Relaxed crystal structures

Mo3C2 (Pmn21), no spin, relaxed in r2SCAN:
{"group": "Pmn2_1", "cell": {"a": 2.948, "b": 7.712, "c": 5.131}, "sites": [["Mo", "2a", 0, 0.1865, 0], ["Mo", "2a", 0, 0.8237, 0.0108], ["Mo", "2a", 0, 0.4954, 0.3186], ["C", "2a", 0, 0.345, 0.6612], ["C", "2a", 0, -0.0129, 0.6719]]}

Ta5CuC4 (P63/mmc), relaxed in r2SCAN:
{"group": "P6_3/mmc", "cell": {"a": 3.15, "c": 28.344}, "sites": [["Ta", "2a", 0, 0, 0], ["Ta", "4f", "1/3", "2/3", 0.0913], ["Ta", "4f", "2/3", "1/3", 0.178], ["Cu", "2c", "1/3", "2/3", 0.25], ["C", "4f", "2/3", "1/3", 0.0449], ["C", "4e", 0, 0, 0.1378]]}

Ta5Co2C5 (I4/mmm), relaxed in r2SCAN:
{"group": "I4/mmm", "cell": {"a": 3.125, "c": 27.632}, "sites": [["Ta", "2a", 0, 0, 0], ["Ta", "4e", 0, 0, 0.4193], ["Ta", "4e", 0, 0, 0.164], ["Co", "4e", 0, 0, 0.2704], ["C", "2b", 0, 0, 0.5], ["C", "4e", 0, 0, 0.0826], ["C", "4e", 0, 0, 0.3409]]}

Ta5Ni2C5 (I4/mmm), relaxed in r2SCAN:
{"group": "I4/mmm", "cell": {"a": 3.133, "c": 27.336}, "sites": [["Ta", "2a", 0, 0, 0], ["Ta", "4e", 0, 0, 0.4184], ["Ta", "4e", 0, 0, 0.1653], ["Ni", "4e", 0, 0, 0.2713], ["C", "2b", 0, 0, 0.5], ["C", "4e", 0, 0, 0.0833], ["C", "4e", 0, 0, 0.3394]]}

Ta2Mo2C3 (I4/mmm), relaxed in r2SCAN:
{"group": "I4/mmm", "cell": {"a": 4.393, "c": 8.59}, "sites": [["Mo", "4c", 0, 0.5, 0], ["Ta", "4e", 0, 0, 0.2438], ["C", "2a", 0, 0, 0], ["C", "4d", 0, 0.5, 0.25]]}

Ta2WC2 (I4/mmm), relaxed in PBEsol:
{"group": "I4/mmm", "cell": {"a": 3.124, "c": 12.48}, "sites": [["W", "2a", 0, 0, 0], ["Ta", "4e", 0, 0, 0.3386], ["C", "4e", 0, 0, 0.1674]]}

V3W2C3 (I4/mmm), relaxed in PBEsol:
{"group": "I4/mmm", "cell": {"a": 2.89, "c": 20.454}, "sites": [["V", "2a", 0, 0, 0], ["V", "4e", 0, 0, 0.4035], ["W", "4e", 0, 0, 0.201], ["C", "2b", 0, 0, 0.5], ["C", "4e", 0, 0, 0.1023]]}

Ta2TcC2 (P4/nmm), relaxed in r2SCAN:
{"group": "P4/nmm", "origin": 2, "cell": {"a": 3.13, "c": 12.109}, "sites": [["Tc", "2c", 0.25, 0.25, 0.0622], ["Ta", "2c", 0.25, 0.25, 0.7753], ["Ta", "2c", 0.25, 0.25, 0.4065], ["C", "2c", 0.25, 0.25, 0.2285], ["C", "2c", 0.25, 0.25, 0.5928]]}

V3Tc2C3 (I4/mmm), relaxed in r2SCAN:
{"group": "I4/mmm", "cell": {"a": 2.921, "c": 19.483}, "sites": [["V", "2a", 0, 0, 0], ["V", "4e", 0, 0, 0.3972], ["Tc", "4e", 0, 0, 0.2084], ["C", "2b", 0, 0, 0.5], ["C", "4e", 0, 0, 0.1066]]}

TaV2Mo2C3 (I4/mmm), relaxed in PBEsol:
{"group": "I4/mmm", "cell": {"a": 3.031, "c": 19.68}, "sites": [["Ta", "2a", 0, 0, 0], ["V", "4e", 0, 0, 0.3934], ["Mo", "4e", 0, 0, 0.2122], ["C", "2b", 0, 0, 0.5], ["C", "4e", 0, 0, 0.1103]]}

Ta3Mo2C4 (P-3m1), relaxed in r2SCAN:
{"group": "P-3m1", "cell": {"a": 3.113, "c": 12.458}, "sites": [["Ta", "1a", 0, 0, 0], ["Ta", "2d", "1/3", "2/3", 0.211], ["Mo", "2d", "2/3", "1/3", 0.4041], ["C", "2d", "2/3", "1/3", 0.1057], ["C", "2c", 0, 0, 0.3163]]}

Ta4Mo2C5 (R-3m), relaxed in r2SCAN:
{"group": "R-3m", "cell": {"a": 3.127, "c": 45.002}, "sites": [["Ta", "6c", 0, 0, 0.3611], ["Ta", "6c", 0, 0, 0.0872], ["Mo", "6c", 0, 0, 0.1934], ["C", "3a", 0, 0, 0], ["C", "6c", 0, 0, 0.2754], ["C", "6c", 0, 0, 0.4492]]}

Ta2Mo2C3 (P4/nmm), relaxed in r2SCAN:
{"group": "P4/nmm", "origin": 2, "cell": {"a": 3.13, "c": 16.616}, "sites": [["Mo", "2c", 0.25, 0.25, 0.0465], ["Mo", "2c", 0.25, 0.25, 0.836], ["Ta", "2c", 0.25, 0.25, 0.2974], ["Ta", "2c", 0.25, 0.25, 0.5647], ["C", "2c", 0.25, 0.25, 0.1672], ["C", "2c", 0.25, 0.25, 0.4312], ["C", "2c", 0.25, 0.25, 0.7031]]}
